Relaxed structures from a DFT study of SiH3OH adsorbed on Mo(321)

They can include metastable forms and reference structures, such as a clean host or a free molecule. Learned potentials proposed many of the starting structures, and made any amorphous part.

A slab (H4Mo66OSi), relaxed in rev-vdW-DF2 with the first 30 atoms held:
72
Lattice="9.9571 0 0 -1.9914 11.1768 0 0 0 25" pbc="T T F"
Mo 0 0 6
Mo 7.966 1.863 6
Mo 5.974 3.726 6
Mo 3.983 5.588 6
Mo 1.991 7.451 6
Mo 0 9.314 6
Mo 2.987 0.532 6.841
Mo 0.996 2.395 6.841
Mo 8.961 4.258 6.841
Mo 6.97 6.121 6.841
Mo 4.978 7.983 6.841
Mo 2.987 9.846 6.841
Mo 5.974 1.065 7.683
Mo 3.983 2.927 7.683
Mo 1.991 4.79 7.683
Mo 0 6.653 7.683
Mo 7.966 8.516 7.683
Mo 5.974 10.379 7.683
Mo 8.961 1.597 8.525
Mo 6.97 3.46 8.525
Mo 4.978 5.322 8.525
Mo 2.987 7.185 8.525
Mo 0.996 9.048 8.525
Mo -0.996 10.911 8.525
Mo 3.983 0.266 9.366
Mo 1.991 2.129 9.366
Mo 0 3.992 9.366
Mo 7.966 5.854 9.366
Mo 5.974 7.717 9.366
Mo 3.983 9.58 9.366
Mo 6.99 0.792 10.219
Mo 4.997 2.659 10.217
Mo 3.009 4.517 10.217
Mo 1.013 6.378 10.202
Mo -0.976 8.238 10.216
Mo 6.989 10.113 10.21
Mo 0.041 1.31 11.067
Mo 8.004 3.17 11.064
Mo 6.014 5.045 11.075
Mo 4.022 6.889 11.064
Mo 2.036 8.754 11.072
Mo 0.04 10.618 11.068
Mo 3.02 1.837 11.918
Mo 1.028 3.708 11.876
Mo -0.965 5.579 11.92
Mo 6.986 7.453 11.874
Mo 5.015 9.28 11.91
Mo 3.019 11.157 11.903
Mo 7.974 0.521 12.77
Mo 6.002 2.381 12.777
Mo 4.017 4.224 12.751
Mo 2.001 6.108 12.771
Mo 0.005 7.971 12.771
Mo 7.976 9.837 12.761
Mo 0.957 1.087 13.491
Mo 8.967 2.949 13.475
Mo 6.981 4.81 13.457
Mo 2.952 8.542 13.485
Mo 0.954 10.393 13.477
Mo 5 6.663 13.563
Mo 3.96 1.563 14.24
Mo 6.002 9.029 14.221
Mo 3.94 10.883 14.214
Mo 2.038 3.458 14.282
Mo -0.087 5.324 14.273
Mo 8.005 7.22 14.287
Si 2.729 5.817 15.188
O 4.446 5.954 15.612
H -1.052 6.219 15.634
H 2.585 4.278 15.859
H 4.646 6.586 16.329
H 2.164 6.557 16.375

A slab (H4Mo66OSi), relaxed in rev-vdW-DF2 with the first 30 atoms held:
72
Lattice="9.9571 0 0 -1.9914 11.1768 0 0 0 25" pbc="T T F"
Mo 0 0 6
Mo 7.966 1.863 6
Mo 5.974 3.726 6
Mo 3.983 5.588 6
Mo 1.991 7.451 6
Mo 0 9.314 6
Mo 2.987 0.532 6.841
Mo 0.996 2.395 6.841
Mo 8.961 4.258 6.841
Mo 6.97 6.121 6.841
Mo 4.978 7.983 6.841
Mo 2.987 9.846 6.841
Mo 5.974 1.065 7.683
Mo 3.983 2.927 7.683
Mo 1.991 4.79 7.683
Mo 0 6.653 7.683
Mo 7.966 8.516 7.683
Mo 5.974 10.379 7.683
Mo 8.961 1.597 8.525
Mo 6.97 3.46 8.525
Mo 4.978 5.322 8.525
Mo 2.987 7.185 8.525
Mo 0.996 9.048 8.525
Mo -0.996 10.911 8.525
Mo 3.983 0.266 9.366
Mo 1.991 2.129 9.366
Mo 0 3.992 9.366
Mo 7.966 5.854 9.366
Mo 5.974 7.717 9.366
Mo 3.983 9.58 9.366
Mo 6.994 0.797 10.216
Mo 5.003 2.656 10.221
Mo 3.006 4.514 10.222
Mo 1.014 6.38 10.215
Mo -0.974 8.242 10.215
Mo 6.994 10.107 10.21
Mo 5.997 5.028 11.033
Mo 0.04 1.311 11.069
Mo 8.005 3.179 11.08
Mo 4.026 6.894 11.076
Mo 2.033 8.754 11.072
Mo 0.04 10.614 11.068
Mo 3.021 1.835 11.904
Mo 1.032 3.712 11.916
Mo -0.969 5.594 11.887
Mo 6.999 7.428 11.895
Mo 5.02 9.301 11.899
Mo 3.028 11.154 11.901
Mo 7.994 0.528 12.771
Mo 5.991 2.373 12.767
Mo 4.008 4.238 12.759
Mo 2.059 6.111 12.762
Mo 0.023 7.943 12.792
Mo 8.005 9.814 12.762
Mo 0.967 1.077 13.482
Mo 8.951 2.921 13.503
Mo 6.968 4.793 13.527
Mo 4.972 6.699 13.468
Mo 2.959 8.55 13.495
Mo 0.961 10.385 13.482
Mo 3.948 1.565 14.217
Mo 1.986 3.431 14.24
Mo 5.956 9.063 14.225
Mo 3.968 10.877 14.22
Mo 0.028 5.265 14.257
Mo 7.913 7.288 14.314
H 6.336 4.737 15.237
Si 7.986 4.889 15.834
H -0.306 5.069 16.076
O 7.698 6.553 16.415
H 6.795 6.713 16.751
H 7.764 4.03 17.036

A slab (H4Mo66OSi), relaxed in rev-vdW-DF2 with the first 30 atoms held:
72
Lattice="9.9571 0 0 -1.9914 11.1768 0 0 0 25" pbc="T T F"
Mo 0 0 6
Mo 7.966 1.863 6
Mo 5.974 3.726 6
Mo 3.983 5.588 6
Mo 1.991 7.451 6
Mo 0 9.314 6
Mo 2.987 0.532 6.841
Mo 0.996 2.395 6.841
Mo 8.961 4.258 6.841
Mo 6.97 6.121 6.841
Mo 4.978 7.983 6.841
Mo 2.987 9.846 6.841
Mo 5.974 1.065 7.683
Mo 3.983 2.927 7.683
Mo 1.991 4.79 7.683
Mo 0 6.653 7.683
Mo 7.966 8.516 7.683
Mo 5.974 10.379 7.683
Mo 8.961 1.597 8.525
Mo 6.97 3.46 8.525
Mo 4.978 5.322 8.525
Mo 2.987 7.185 8.525
Mo 0.996 9.048 8.525
Mo -0.996 10.911 8.525
Mo 3.983 0.266 9.366
Mo 1.991 2.129 9.366
Mo 0 3.992 9.366
Mo 7.966 5.854 9.366
Mo 5.974 7.717 9.366
Mo 3.983 9.58 9.366
Mo 6.996 0.791 10.219
Mo 4.997 2.657 10.212
Mo 3.004 4.518 10.217
Mo 1.015 6.38 10.217
Mo -0.978 8.246 10.214
Mo 6.988 10.102 10.207
Mo 0.052 1.302 11.077
Mo 7.999 3.171 11.062
Mo 6.01 5.034 11.067
Mo 4.019 6.896 11.066
Mo 2.031 8.754 11.051
Mo 0.042 10.633 11.065
Mo 3.024 1.846 11.921
Mo 1.025 3.693 11.908
Mo -0.969 5.571 11.905
Mo 6.996 7.433 11.929
Mo 5.014 9.307 11.896
Mo 3.007 11.174 11.871
Mo 7.961 0.511 12.757
Mo 5.98 2.373 12.775
Mo 3.996 4.256 12.768
Mo 2 6.105 12.774
Mo 0.028 7.935 12.763
Mo 7.996 9.825 12.753
Mo 8.905 2.961 13.449
Mo 6.93 4.817 13.49
Mo 4.914 6.666 13.491
Mo 2.983 8.517 13.465
Mo 1.077 10.396 13.451
Mo 0.928 1.101 13.594
Mo 4.012 1.57 14.241
Mo 1.95 3.462 14.216
Mo -0.052 5.304 14.232
Mo 7.925 7.135 14.248
H -0.748 10.379 14.162
Mo 5.882 9.033 14.342
Mo 3.98 10.925 14.282
Si 7.851 10.09 15.412
H 4.829 9.873 15.648
H 9.103 1.057 15.716
O 0.019 0.616 15.795
H -0.995 9.596 16.303

A slab (H4Mo66OSi), relaxed in rev-vdW-DF2 with the first 30 atoms held:
72
Lattice="9.9571 0 0 -1.9914 11.1768 0 0 0 25" pbc="T T F"
Mo 0 0 6
Mo 7.966 1.863 6
Mo 5.974 3.726 6
Mo 3.983 5.588 6
Mo 1.991 7.451 6
Mo 0 9.314 6
Mo 2.987 0.532 6.841
Mo 0.996 2.395 6.841
Mo 8.961 4.258 6.841
Mo 6.97 6.121 6.841
Mo 4.978 7.983 6.841
Mo 2.987 9.846 6.841
Mo 5.974 1.065 7.683
Mo 3.983 2.927 7.683
Mo 1.991 4.79 7.683
Mo 0 6.653 7.683
Mo 7.966 8.516 7.683
Mo 5.974 10.379 7.683
Mo 8.961 1.597 8.525
Mo 6.97 3.46 8.525
Mo 4.978 5.322 8.525
Mo 2.987 7.185 8.525
Mo 0.996 9.048 8.525
Mo -0.996 10.911 8.525
Mo 3.983 0.266 9.366
Mo 1.991 2.129 9.366
Mo 0 3.992 9.366
Mo 7.966 5.854 9.366
Mo 5.974 7.717 9.366
Mo 3.983 9.58 9.366
Mo 6.985 0.794 10.214
Mo 5 2.658 10.215
Mo 3.01 4.522 10.217
Mo 1.022 6.385 10.218
Mo -0.974 8.242 10.219
Mo 6.986 10.1 10.218
Mo 0.038 1.299 11.068
Mo 8.005 3.162 11.069
Mo 6.019 5.031 11.068
Mo 4.027 6.9 11.069
Mo 2.032 8.762 11.068
Mo 0.04 10.617 11.07
Mo 3.016 1.849 11.898
Mo 1.03 3.708 11.904
Mo -0.953 5.567 11.902
Mo 7.007 7.432 11.913
Mo 4.989 9.31 11.874
Mo 3.01 11.168 11.879
Mo 7.96 0.491 12.784
Mo 5.986 2.373 12.765
Mo 4.003 4.251 12.767
Mo 2.015 6.112 12.766
Mo 0.026 7.968 12.774
Mo 7.977 9.82 12.784
Mo 0.95 1.08 13.471
Mo 8.928 2.95 13.479
Mo 6.943 4.806 13.482
Mo 4.963 6.672 13.471
Mo 3.011 8.581 13.478
Mo 0.988 10.407 13.469
Mo 3.933 1.598 14.197
Mo 1.958 3.438 14.217
Mo -0.02 5.295 14.228
Mo 7.929 7.153 14.254
Mo 5.976 9.049 14.346
Mo 4.049 10.899 14.336
H 6.999 8.131 15.621
O 6.311 0.364 16.383
H 6.593 1.293 16.478
Si 5.594 10.291 16.573
H 6.76 11.099 17.06
H 5.072 9.51 17.74

A slab (H4Mo66OSi), relaxed in rev-vdW-DF2 with the first 30 atoms held:
72
Lattice="9.9571 0 0 -1.9914 11.1768 0 0 0 25" pbc="T T F"
Mo 0 0 6
Mo 7.966 1.863 6
Mo 5.974 3.726 6
Mo 3.983 5.588 6
Mo 1.991 7.451 6
Mo 0 9.314 6
Mo 2.987 0.532 6.841
Mo 0.996 2.395 6.841
Mo 8.961 4.258 6.841
Mo 6.97 6.121 6.841
Mo 4.978 7.983 6.841
Mo 2.987 9.846 6.841
Mo 5.974 1.065 7.683
Mo 3.983 2.927 7.683
Mo 1.991 4.79 7.683
Mo 0 6.653 7.683
Mo 7.966 8.516 7.683
Mo 5.974 10.379 7.683
Mo 8.961 1.597 8.525
Mo 6.97 3.46 8.525
Mo 4.978 5.322 8.525
Mo 2.987 7.185 8.525
Mo 0.996 9.048 8.525
Mo -0.996 10.911 8.525
Mo 3.983 0.266 9.366
Mo 1.991 2.129 9.366
Mo 0 3.992 9.366
Mo 7.966 5.854 9.366
Mo 5.974 7.717 9.366
Mo 3.983 9.58 9.366
Mo 6.988 0.794 10.212
Mo 5.001 2.663 10.214
Mo 3.01 4.522 10.216
Mo 1.021 6.385 10.219
Mo -0.975 8.24 10.218
Mo 6.989 10.105 10.215
Mo 0.037 1.304 11.066
Mo 8.007 3.17 11.061
Mo 6.014 5.046 11.079
Mo 4.022 6.898 11.06
Mo 2.03 8.758 11.068
Mo 0.033 10.615 11.07
Mo 4.995 0.007 11.871
Mo 3.025 1.842 11.898
Mo 1.03 3.705 11.898
Mo -0.952 5.578 11.916
Mo 6.992 7.452 11.906
Mo 4.993 9.302 11.897
Mo 7.977 0.51 12.767
Mo 5.994 2.373 12.773
Mo 4.003 4.244 12.754
Mo 2.014 6.106 12.766
Mo 0.041 7.97 12.773
Mo 7.997 9.809 12.775
Mo 0.956 1.079 13.477
Mo 8.934 2.935 13.475
Mo 6.975 4.79 13.456
Mo 4.95 6.673 13.543
Mo 2.993 8.57 13.457
Mo 0.983 10.42 13.476
Mo 3.977 1.559 14.225
Mo 1.962 3.434 14.205
Mo 0 5.287 14.236
Mo 7.96 7.132 14.279
Mo 5.935 9.083 14.31
Mo 3.987 10.932 14.289
H 5.043 10.07 15.628
O 4.83 6.169 15.792
H 4.932 5.219 16.001
H 7.464 6.455 16.023
Si 6.081 7.333 16.116
H 6.047 7.505 17.606
